Relaxed structures: In0.625Al0.25Ga0.125As/In0.1875Al0.8125As0.75Sb0.25 on InP(001)

Each layer is strained to the substrate's lattice, and an alloy is one quasirandom cell.

A superlattice of the two layers (Al26As42Ga4In18Sb6), relaxed in r2SCAN:
96
Lattice="8.3226 0 0 0 8.3226 0 0 0 35.4031" pbc="T T T"
Al 0.008 4.218 0.744
In 8.301 8.254 0.694
Ga 4.154 4.288 0.827
In 4.193 8.148 0.784
As 6.265 4.208 2.196
As 2.06 4.293 2.163
As 2.062 8.198 2.272
As 6.272 8.294 2.356
Al 6.243 2.115 3.62
In 2.084 2.106 3.658
Ga 2.058 6.221 3.691
Al 6.263 6.218 3.673
As 4.169 6.235 5.01
As 4.285 2.084 5.1
As 8.202 2.085 5.103
As 8.313 6.232 5.053
In 4.201 4.192 6.646
In 8.282 4.18 6.663
In 4.202 8.288 6.661
In 8.281 8.297 6.677
As 2.084 0.008 8.213
As 2.085 4.156 8.163
As 6.237 4.269 8.285
As 6.236 8.219 8.336
In 2.083 2.113 9.777
In 6.241 2.11 9.774
In 2.08 6.215 9.768
Al 6.242 6.214 9.768
As 4.273 6.157 11.245
As 8.208 6.151 11.246
As 4.165 2.174 11.36
As 8.321 2.174 11.362
Ga 4.207 4.199 12.754
Al 8.279 4.197 12.752
In 4.201 8.295 12.782
In 8.281 8.291 12.785
As 2.082 4.272 14.058
As 6.244 4.161 14.226
As 2.083 8.23 14.293
As 6.238 0.022 14.423
In 2.08 2.163 15.645
Ga 2.09 6.178 15.618
Al 6.238 2.131 15.719
Al 6.232 6.211 15.655
As 0.011 6.199 16.988
As 4.149 6.202 17.029
As 4.232 2.131 17.176
As 8.247 2.131 17.169
Al 0.073 8.263 18.362
Al 4.081 8.284 18.399
Al 4.176 4.217 18.528
Al 8.307 4.237 18.497
As 2.064 4.285 19.841
As 2.06 8.198 19.81
As 6.259 4.3 19.911
Sb 6.256 8.212 19.889
In 2.012 2.075 21.259
In 6.345 2.173 21.438
Al 2.068 6.238 21.356
Al 6.25 6.158 21.517
As 0.045 6.227 22.845
As 4.113 6.223 22.83
As 0.086 2.09 23.033
Sb 4.109 2.086 23.028
Al 0.103 4.205 24.32
Al 0.089 8.274 24.301
Al 4.054 4.314 24.4
Al 4.069 8.16 24.378
As 2.057 4.294 25.802
As 2.059 8.195 25.788
Sb 6.257 4.182 25.877
Sb 6.257 8.302 25.865
In 2.083 2.09 27.257
Al 2.062 6.239 27.289
Al 6.238 2.073 27.481
Al 6.255 6.25 27.483
As 0.058 6.241 28.746
As 4.102 6.241 28.743
As 4.188 2.084 28.874
As 8.292 2.085 28.871
Al 0.017 4.219 30.175
Al 4.143 4.207 30.191
Al 0.102 8.271 30.156
Al 4.052 8.282 30.172
As 6.254 4.294 31.52
As 2.068 4.267 31.556
As 2.065 8.197 31.642
Sb 6.249 8.213 31.637
In 2.004 2.107 33.047
In 6.341 2.222 33.113
Al 2.077 6.18 33.124
Al 6.245 6.095 33.19
As 0.007 6.104 34.541
As 4.156 6.098 34.543
As 0.031 2.196 34.758
Sb 4.151 2.166 34.754
